Relaxed surfaces of Mg3Ga2Te4O18 (P321)

Miller indices refer to the conventional cell with roughly a = 8.8 Å, c = 4.5 Å. A slab's termination, or an adsorbate's site, needn't be the most stable one. Unless it was free, the lattice is the bulk crystal's, which may come from another functional.

A (0001) slab (6 Ga, 9 Mg, 54 O and 12 Te atoms), relaxed in r2SCAN with the first 30 atoms held:
81
Lattice="8.7651 0 0 -4.3826 7.5908 0 0 0 27.9985" pbc="T T F"
Mg 3.007 0 11.719
Mg -1.504 2.604 11.719
Mg 2.879 4.986 11.719
O 7.32 0.715 12.939
O 1.342 0.894 12.939
O 4.474 0.878 12.909
O 2.906 3.278 12.909
O 5.768 3.435 12.909
O 4.486 5.982 12.939
O 0.099 3.365 12.976
O -1.518 5.823 12.976
O 1.419 5.994 12.976
Te 0 0 13.999
Te 5.733 0 13.999
Ga 4.383 2.53 13.992
Te 1.516 2.626 13.999
Te -2.866 4.965 13.999
Ga 0 5.061 14.007
O 5.802 1.597 15.022
O 2.865 1.768 15.022
O 4.481 4.226 15.022
O 0.103 1.609 15.059
O 1.385 4.156 15.089
O -1.476 4.313 15.089
O -3.041 6.697 15.059
O 0.091 6.713 15.089
O 2.937 6.876 15.059
Mg 3.007 0 16.279
Mg -1.504 2.604 16.279
Mg 2.879 4.986 16.279
Mg -1.425 7.582 7.798
O 7.315 0.609 8.247
O 4.572 0.919 8.193
O 2.94 3.099 8.157
O 0.203 3.422 8.249
O 5.694 3.489 8.184
O 1.3 0.915 8.251
O -1.518 5.731 8.282
O 1.252 6.038 8.258
O 4.582 6.011 8.257
Mg -1.465 2.54 8.715
Ga 4.355 2.544 9.304
Te 1.581 2.668 9.318
Te 5.827 4.976 9.333
Ga 0.032 5.065 9.349
Te 1.356 7.53 9.341
Te 4.383 7.542 9.388
O 5.923 1.654 10.221
O 0.007 1.741 10.286
O -1.481 4.124 10.264
O 2.864 1.704 10.353
O 1.433 4.192 10.416
O 4.454 4.205 10.374
O -2.946 6.653 10.435
O 0.005 6.763 10.418
O 2.877 6.815 10.429
O 4.461 0.849 17.384
O 1.381 0.871 17.405
O 2.892 3.324 17.419
O 5.775 3.45 17.433
O -1.507 5.849 17.448
O 7.33 0.719 17.46
O 0.105 3.367 17.483
O 1.47 5.973 17.486
O 4.454 5.96 17.453
Te 0.036 0.008 18.518
Ga 4.392 2.513 18.514
Te 1.512 2.592 18.518
Te -2.824 4.991 18.542
Te 1.333 7.587 18.519
Ga -0.017 5.06 18.562
O 5.724 1.559 19.528
O 0.196 1.572 19.559
O 2.899 1.908 19.551
O 1.328 4.104 19.65
O 4.541 4.187 19.57
O -1.457 4.408 19.628
O -3.117 6.634 19.588
O 2.961 6.928 19.602
O 0.268 6.606 19.672
Mg 2.918 5.039 20.107

A (30-32) slab (14 Ga, 21 Mg, 126 O and 28 Te atoms), relaxed in r2SCAN:
189
Lattice="8.7651 0 0 0 20.4349 0 0 0 27.1018" pbc="T T F"
O 7.619 4.263 7.261
O 7.29 11.581 7.273
O 7.317 17.812 7.365
O 8.188 12.75 7.662
O 4.916 19.458 7.702
Te 0.74 4.595 7.761
O 8.49 20.384 7.909
O 0.424 6.397 8.011
O 6.16 6.39 8.083
O 5.532 13.398 8.155
O 5.586 9.822 8.396
Mg 7.738 7.542 8.547
O 8.731 15.717 8.533
Te 5.889 18.178 8.483
Ga 8.611 18.77 8.496
Mg 7.583 1.422 8.625
O 5.991 2.73 8.635
Mg 7.103 14.63 8.609
O 0.349 2.714 8.672
Te 6.315 4.647 8.664
Te 5.764 11.664 8.669
O 5.534 16.217 8.725
O 3.044 2.303 8.844
O 2.867 9.152 8.801
O 0.081 9.427 8.784
Ga 8.655 11.335 8.784
O 2.834 15.867 8.839
O 1.263 18.012 9.425
O 4.609 4.624 9.544
O 1.699 4.587 9.583
O 1.432 11.393 9.78
O 4.261 11.528 9.777
Ga 4.365 9.466 9.936
O 7.172 11.552 9.929
Te 1.157 16.133 9.856
O 4.325 18.111 9.866
O 7.122 18.403 9.877
Ga 4.513 2.672 9.952
O 7.509 4.741 10.016
Te 1.661 2.615 10.078
Te 1.559 9.469 10.054
Te 4.169 16.226 10.16
Mg 3.06 19.819 10.241
Mg 3.17 5.836 10.297
O 4.467 7.512 10.332
O 1.513 0.701 10.407
O 4.646 0.673 10.444
O 1.271 7.534 10.443
Mg 2.796 12.855 10.393
O 1.293 14.276 10.422
O 7.385 0.659 10.541
O 4.37 14.329 10.525
O 7.312 7.463 10.577
O 7.131 14.242 10.614
O 2.698 16.45 11.33
O 0.273 2.736 11.422
O 3.034 2.893 11.378
O 5.754 9.502 11.375
O 2.873 9.599 11.392
O 8.753 16.338 11.351
O 5.827 2.739 11.488
O 0.095 9.537 11.513
O 5.587 16.311 11.515
Ga 0.123 0.823 11.779
Te 5.98 0.889 11.769
Te 5.673 7.643 11.772
Ga 8.709 14.435 11.842
Mg 7.397 4.053 11.854
Te 8.734 7.638 11.853
Mg 7.182 11.07 11.926
Mg 7.422 17.84 11.894
Te 5.812 14.375 11.968
O 5.709 5.786 12.101
O 0.171 19.274 12.128
O 0.084 5.734 12.161
O 0.052 12.459 12.232
O 5.703 12.493 12.189
O 5.79 19.307 12.169
O 2.826 5.63 12.282
O 2.861 12.317 12.297
O 2.999 19.177 12.291
O 7.324 0.949 13.111
O 7.256 7.843 13.08
O 1.465 0.809 13.237
O 4.534 0.841 13.212
O 1.305 7.695 13.235
O 4.444 7.755 13.196
O 4.419 14.488 13.242
O 7.251 14.627 13.165
O 1.339 14.482 13.254
Mg 2.843 2.431 13.389
Ga 4.348 5.786 13.513
Te 1.457 12.623 13.499
Te 1.457 5.689 13.602
Mg 2.976 9.156 13.551
Ga 4.348 12.526 13.589
Te 1.398 19.373 13.551
Te 4.457 19.373 13.551
Mg 2.843 15.881 13.713
O 1.339 3.83 13.848
O 7.251 3.685 13.936
O 4.419 3.824 13.86
O 1.305 10.617 13.867
O 4.444 10.557 13.906
O 1.465 17.503 13.865
O 4.534 17.471 13.89
O 7.256 10.468 14.022
O 7.324 17.363 13.991
O 2.861 5.995 14.805
O 2.826 12.682 14.819
O 2.999 19.569 14.811
O 5.703 5.819 14.913
O 0.052 5.853 14.87
O 0.084 12.578 14.941
O 5.79 19.439 14.933
O 5.709 12.526 15.001
O 0.171 19.473 14.974
Te 5.812 3.937 15.134
Mg 7.422 0.472 15.208
Mg 7.182 7.242 15.176
Te 8.734 10.674 15.249
Mg 7.397 14.259 15.248
Ga 8.709 3.877 15.26
Te 5.673 10.669 15.33
Te 5.98 17.423 15.332
Ga 0.123 17.489 15.322
O 5.587 2.001 15.587
O 0.095 8.775 15.589
O 5.827 15.573 15.614
O 2.873 8.713 15.71
O 5.754 8.809 15.727
O 3.034 15.419 15.724
O 0.273 15.576 15.68
O 2.698 1.862 15.772
O 8.753 1.974 15.751
O 7.131 4.07 16.488
O 7.312 10.849 16.525
O 4.37 3.983 16.577
O 7.385 17.653 16.561
O 1.293 4.036 16.68
Mg 2.796 5.457 16.709
O 1.271 10.778 16.659
O 1.513 17.611 16.695
O 4.646 17.639 16.658
O 4.467 10.8 16.769
Mg 3.17 12.476 16.805
Te 4.169 2.086 16.942
Mg 3.06 18.927 16.86
Te 1.559 8.843 17.048
Te 1.661 15.697 17.024
O 7.509 13.571 17.086
O 4.325 0.201 17.236
Te 1.157 2.179 17.245
O 7.172 6.76 17.172
Ga 4.365 8.846 17.166
Ga 4.513 15.64 17.15
O 7.122 20.344 17.225
O 4.261 6.784 17.325
O 1.432 6.919 17.322
O 1.699 13.725 17.519
O 4.609 13.688 17.558
O 1.263 0.299 17.676
O 2.834 2.445 18.263
Ga 8.655 6.977 18.317
O 0.081 8.884 18.317
O 2.867 9.16 18.301
O 3.044 16.009 18.257
O 5.534 2.095 18.377
Te 5.764 6.648 18.433
Te 6.315 13.665 18.438
O 0.349 15.598 18.43
Mg 7.103 3.681 18.492
O 5.991 15.582 18.467
Mg 7.583 16.89 18.477
Te 5.889 0.134 18.619
O 8.731 2.595 18.568
Mg 7.738 10.77 18.554
Ga 8.611 19.977 18.606
O 5.586 8.49 18.706
O 5.532 4.914 18.947
O 6.16 11.922 19.019
O 0.424 11.915 19.091
O 8.49 18.363 19.193
Te 0.74 13.717 19.341
O 8.188 5.562 19.44
O 4.916 19.289 19.399
O 7.317 0.5 19.737
O 7.29 6.73 19.829
O 7.619 14.048 19.84

A (0001) slab (6 Ga, 9 Mg, 54 O and 12 Te atoms), relaxed in r2SCAN with the first 27 atoms held:
81
Lattice="8.7651 0 0 -4.3826 7.5908 0 0 0 26.8085" pbc="T T F"
Mg 3.007 0 11.719
Mg -1.504 2.604 11.719
Mg 2.879 4.986 11.719
O 7.32 0.715 12.939
O 1.342 0.894 12.939
O 4.474 0.878 12.909
O 2.906 3.278 12.909
O 5.768 3.435 12.909
O 4.486 5.982 12.939
O 0.099 3.365 12.976
O -1.518 5.823 12.976
O 1.419 5.994 12.976
Te 0 0 13.999
Te 5.733 0 13.999
Ga 4.383 2.53 13.992
Te 1.516 2.626 13.999
Te -2.866 4.965 13.999
Ga 0 5.061 14.007
O 5.802 1.597 15.022
O 2.865 1.768 15.022
O 4.481 4.226 15.022
O 0.103 1.609 15.059
O 1.385 4.156 15.089
O -1.476 4.313 15.089
O -3.041 6.697 15.059
O 0.091 6.713 15.089
O 2.937 6.876 15.059
O 4.56 0.941 8.131
O 2.918 3.171 8.131
O 0.221 3.434 8.075
O 5.67 3.478 8.131
O -1.519 5.682 8.075
O 1.298 6.065 8.075
O 7.385 0.592 8.379
O 1.202 0.9 8.379
O 4.56 6.1 8.379
Mg -1.436 2.542 8.641
Mg 2.899 5.076 8.641
Mg -1.463 7.564 8.641
Ga 0 5.061 9.132
Te 1.488 2.611 9.24
Te -2.865 4.996 9.24
Te 1.377 7.574 9.24
Ga 4.383 2.53 9.278
Te 0 0 9.829
O -1.462 4.111 10.149
O 1.554 4.269 10.149
O -0.091 6.802 10.149
O 5.897 1.648 10.222
O 2.861 1.66 10.222
O 4.389 4.283 10.222
O -0.035 2.083 10.291
O 2.596 6.519 10.291
O -2.561 6.58 10.291
Mg -1.49 2.602 16.511
Mg 2.874 4.999 16.511
Mg -1.384 7.58 16.511
O 7.327 0.738 17.512
O 1.359 0.877 17.512
O 4.501 0.866 17.482
O 2.882 3.26 17.482
O 0.106 3.373 17.534
O 5.765 3.465 17.482
O -1.514 5.813 17.534
O 1.409 5.996 17.534
O 4.462 5.976 17.512
Te 0 0 18.644
Ga 4.383 2.53 18.619
Te 1.492 2.61 18.637
Te -2.869 4.994 18.637
Te 1.377 7.578 18.637
Ga 0 5.061 18.668
O 5.723 1.582 19.622
O 2.892 1.844 19.622
O 4.534 4.165 19.622
O 0.175 1.59 19.653
O 1.324 4.128 19.698
O -1.469 4.38 19.698
O -3.094 6.644 19.653
O 0.145 6.673 19.698
O 2.918 6.948 19.653

A (10-11) slab (6 Ga, 9 Mg, 54 O and 12 Te atoms), relaxed in r2SCAN with the first 36 atoms held:
81
Lattice="8.7651 0 0 4.3826 8.8549 0 0 0 27.9667" pbc="T T F"
O 4.474 3.713 11.637
O 7.32 3.589 11.746
O 10.107 3.742 11.654
Ga 4.383 5.687 11.714
Te 10.281 5.773 11.671
O 4.481 7.671 11.724
O 7.289 7.78 11.736
O 10.15 7.645 11.817
Mg 7.261 0.115 12.41
O 8.869 1.596 12.943
O 5.802 1.626 12.968
Te 5.733 3.522 13.023
Te 8.765 3.522 13.023
O 2.865 5.564 12.989
O 2.865 1.479 13.056
O 5.802 5.417 13.077
O 8.869 5.447 13.103
Mg 7.261 6.928 13.636
O 5.768 8.253 14.228
Ga 4.383 1.356 14.332
O 7.32 3.454 14.3
O 11.671 8.118 14.31
O 8.864 8.227 14.322
Te 1.516 1.27 14.375
O 4.474 3.33 14.409
O 10.107 3.301 14.392
Mg 3.007 4.695 14.977
O 4.474 6.061 15.545
O 8.864 1.164 15.632
O 2.906 1.273 15.645
O 10.107 6.09 15.562
Ga 4.383 8.035 15.622
Te 10.281 8.121 15.579
O 5.768 1.138 15.726
O 7.32 5.936 15.655
Mg 7.261 2.463 16.318
O 4.542 1.422 7.526
O 1.311 1.393 7.641
Mg 2.944 0.482 7.798
O 7.327 1.188 7.803
Te 5.719 1.38 8.93
Te 8.833 1.417 8.982
O 4.646 8.138 8.98
O 10.005 8.24 8.961
O 7.289 7.876 9.121
O 5.916 3.167 9.236
O 8.789 3.199 9.32
Mg 11.675 7.597 9.589
Mg 7.304 4.431 9.861
O 7.363 0.85 10.307
O 4.386 1.084 10.343
O 5.771 5.923 10.302
O 1.457 0.983 10.425
O 2.906 5.783 10.395
O 8.899 5.909 10.394
Te 5.906 7.817 10.43
Ga 8.762 7.959 10.402
Mg 3.016 2.25 11.222
O 8.869 3.859 16.926
O 11.629 7.983 16.853
O 5.765 3.95 17.039
Te 8.78 5.831 16.966
Te 5.755 5.889 16.968
O 5.774 7.803 16.994
O 8.873 7.78 16.988
O 2.921 3.741 17.078
Mg 2.849 0.251 17.392
O 7.237 1.57 18.07
O 7.328 5.926 18.178
O 1.507 1.556 18.318
Te 10.322 3.623 18.403
O 10.026 5.567 18.39
Ga 4.362 4.018 18.489
O 4.639 5.825 18.466
O 4.416 0.522 19.06
Ga 8.718 1.507 19.301
Te 5.944 1.395 19.394
O 2.931 3.673 19.647
O 8.95 3.287 19.671
O 5.535 3.113 19.788
O 7.352 0.793 20.477

A (01-11) slab (6 Ga, 9 Mg, 54 O and 12 Te atoms), relaxed in r2SCAN with the first 33 atoms held:
81
Lattice="8.7651 0 0 -4.3826 8.8549 0 0 0 25.9056" pbc="T T F"
O 4.292 4.835 10.797
O 1.445 4.68 10.856
Mg 1.504 6.928 10.928
O 2.997 0.016 11.15
O 5.859 0.151 11.069
O 8.666 0.11 11.171
Ga 4.383 1.349 11.612
Te 7.249 1.27 11.667
O 2.964 2.679 12.014
O 5.9 2.533 12.102
O -0.103 2.688 12.052
Mg 5.758 4.695 12.269
O -2.865 6.858 12.437
O -0.103 6.703 12.487
O 2.964 6.712 12.524
Ga 4.383 8.042 12.927
Te -1.516 8.121 12.871
O 4.284 0.426 13.368
O 7.38 0.52 13.389
O 1.476 0.385 13.47
Mg 1.504 2.463 13.61
O 4.292 4.555 13.742
O 1.445 4.711 13.683
O -1.342 4.557 13.776
Te 0 5.869 14.224
Te 3.033 5.869 14.224
O -1.342 7.182 14.672
O 4.292 7.183 14.706
Mg 5.886 0.421 14.837
O 1.445 7.028 14.764
O 5.859 2.499 14.977
O 2.997 2.363 15.058
O -0.099 2.458 15.08
O 1.507 7.313 6.88
O 4.11 6.67 7.237
O -1.243 6.686 7.253
Ga 0.047 8.042 7.896
Te 2.937 8.007 7.89
O -0.054 0.343 8.087
O 2.98 0.258 8.17
O 5.945 0.523 8.19
O 5.919 4.525 8.395
O -0.192 4.311 8.563
O 3.089 4.278 8.599
Mg 5.825 2.488 8.666
Ga 4.347 5.681 8.918
Te -1.476 5.79 8.902
O -2.923 6.851 9.502
O -0.023 6.91 9.503
O 2.901 7.041 9.491
Mg 1.472 0.112 9.586
O 4.258 2.154 9.829
O 1.434 2.38 9.754
O 7.424 2.204 9.887
Te -0.003 3.546 10.296
Te 3.02 3.532 10.302
O -1.375 4.836 10.752
Te -1.501 3.63 15.55
Ga 4.376 3.683 15.481
O 2.999 5.033 15.905
O 5.905 4.853 16.016
O -0.087 5.031 15.962
Mg -3.002 7.03 16.256
O 7.136 0.29 16.423
O 1.478 0.399 16.357
O 4.414 0.33 16.637
Te 2.882 1.591 16.835
Ga 0.039 1.564 16.934
Mg 1.555 4.836 17.186
O -1.37 2.9 17.301
O 4.233 2.894 17.279
O 1.492 2.812 17.418
O -1.471 6.94 17.52
Mg 5.803 1.75 17.626
O 4.263 6.835 17.69
O 1.544 6.748 17.917
Te 2.971 8.08 17.978
Te -0.378 7.994 18.521
O -0.255 0.589 18.577
O 3.006 0.837 18.637
O 5.959 0.224 18.897

A (0001) slab (12 Ga, 18 Mg, 108 O and 24 Te atoms), relaxed in r2SCAN with the first 60 atoms held:
162
Lattice="8.7651 0 0 0 15.1817 0 0 0 27.9985" pbc="T T F"
Mg 3.007 0 11.719
Mg 7.261 2.604 11.719
Mg 2.879 4.986 11.719
Mg 7.39 7.591 11.719
Mg 2.879 10.195 11.719
Mg 7.261 12.577 11.719
O 7.32 0.715 12.939
O 1.342 0.894 12.939
O 4.474 0.878 12.909
O 2.906 3.278 12.909
O 5.768 3.435 12.909
O 4.486 5.982 12.939
O 2.937 8.306 12.939
O 0.091 8.469 12.909
O 5.724 8.485 12.939
O 7.289 10.868 12.909
O 1.385 11.026 12.909
O 0.103 13.572 12.939
O 0.099 3.365 12.976
O 7.247 5.823 12.976
O 1.419 5.994 12.976
O 4.481 10.956 12.976
O 2.865 13.414 12.976
O 5.802 13.585 12.976
Te 0 0 13.999
Te 5.733 0 13.999
Ga 4.383 2.53 13.992
Te 1.516 2.626 13.999
Te 5.899 4.965 13.999
Ga 0 5.061 14.007
Te 1.35 7.591 13.999
Te 4.383 7.591 13.999
Ga 0 10.121 13.992
Te 5.899 10.217 13.999
Te 1.516 12.555 13.999
Ga 4.383 12.651 14.007
O 5.802 1.597 15.022
O 2.865 1.768 15.022
O 4.481 4.226 15.022
O 1.419 9.188 15.022
O 7.247 9.359 15.022
O 0.099 11.817 15.022
O 0.103 1.609 15.059
O 1.385 4.156 15.089
O 7.289 4.313 15.089
O 0.091 6.713 15.089
O 5.724 6.697 15.059
O 2.937 6.876 15.059
O 4.486 9.2 15.059
O 5.768 11.746 15.089
O 2.906 11.904 15.089
O 1.342 14.287 15.059
O 4.474 14.304 15.089
O 7.32 14.467 15.059
Mg 3.007 0 16.279
Mg 7.261 2.604 16.279
Mg 2.879 4.986 16.279
Mg 7.39 7.591 16.279
Mg 2.879 10.195 16.279
Mg 7.261 12.577 16.279
Mg 2.901 0.128 7.8
O 4.554 0.89 8.246
O 2.92 3.011 8.208
O 0.323 8.563 8.201
O 7.24 10.723 8.23
O 1.274 11.191 8.201
O 1.219 0.906 8.294
O 5.715 3.374 8.339
O 2.999 8.121 8.298
O 5.637 8.486 8.338
O 2.85 13.424 8.329
O 5.673 13.634 8.336
O 0.129 13.661 8.299
O 7.256 0.628 8.355
O 0.146 3.373 8.444
O 7.257 5.729 8.43
O 1.332 5.947 8.405
O 4.574 5.917 8.368
O 4.498 10.992 8.379
Mg 2.796 10.032 8.507
Mg 7.26 12.59 8.713
Ga 8.742 10.023 9.305
Te 5.716 0.044 9.417
Te 8.713 0.102 9.421
Ga 4.371 2.595 9.375
Te 1.555 2.723 9.409
Te 5.931 4.872 9.385
Ga 8.723 5.048 9.388
Te 4.423 7.44 9.414
Te 1.345 7.508 9.353
Te 5.879 10.074 9.376
Te 1.46 12.641 9.371
Ga 4.375 12.652 9.409
O 1.602 9.314 10.245
O 5.914 11.786 10.326
O 8.71 11.892 10.27
O 2.831 1.67 10.397
O 4.41 9.243 10.42
O 7.274 9.348 10.438
O 2.85 11.847 10.389
O 1.334 14.302 10.441
O 7.3 14.308 10.393
O 0.071 1.595 10.537
O 5.768 1.555 10.498
O 4.465 4.214 10.481
O 0.087 6.81 10.548
O 2.93 6.874 10.504
O 4.417 14.296 10.466
O 1.446 4.183 10.565
O 7.295 4.269 10.575
O 5.75 6.714 10.551
O 7.293 10.866 17.449
O 1.416 10.984 17.448
O 0.056 13.573 17.406
O 1.342 0.914 17.509
O 4.477 0.91 17.474
O 2.939 8.306 17.502
O 4.483 10.901 17.5
O 2.863 13.423 17.492
O 5.81 13.602 17.487
O 7.331 0.891 17.626
O 5.898 3.422 17.631
O 8.706 8.289 17.622
O 5.866 8.363 17.59
O 8.73 3.309 17.739
O 2.856 3.477 17.663
O 4.406 5.945 17.654
O 7.265 5.942 17.717
O 1.575 5.918 17.757
Ga 4.352 2.436 18.638
Te 1.397 7.651 18.645
Te 4.406 7.718 18.61
Ga 0.021 10.251 18.61
Te 5.893 10.393 18.627
Te 1.579 12.535 18.599
Te 5.699 15.112 18.611
Te 8.746 15.053 18.572
Te 1.502 2.499 18.66
Ga 0.019 5.04 18.707
Te 5.876 5.009 18.653
Ga 4.334 12.705 18.704
Mg 7.372 7.66 19.345
Mg 7.311 2.507 19.356
Mg 2.853 5.021 19.363
O 1.3 9.18 19.627
O 7.256 9.532 19.636
O 0.157 11.837 19.56
O 1.303 14.243 19.592
O 7.281 14.558 19.645
O 0.181 1.502 19.707
O 5.697 1.557 19.656
O 2.891 1.868 19.675
O 4.556 4.18 19.691
O 5.668 6.686 19.719
O 2.988 6.987 19.71
O 4.603 9.221 19.669
O 5.706 11.83 19.704
O 2.93 11.956 19.684
O 4.488 14.306 19.698
O 1.254 4.034 19.793
O 7.255 4.421 19.79
O 0.224 6.653 19.776
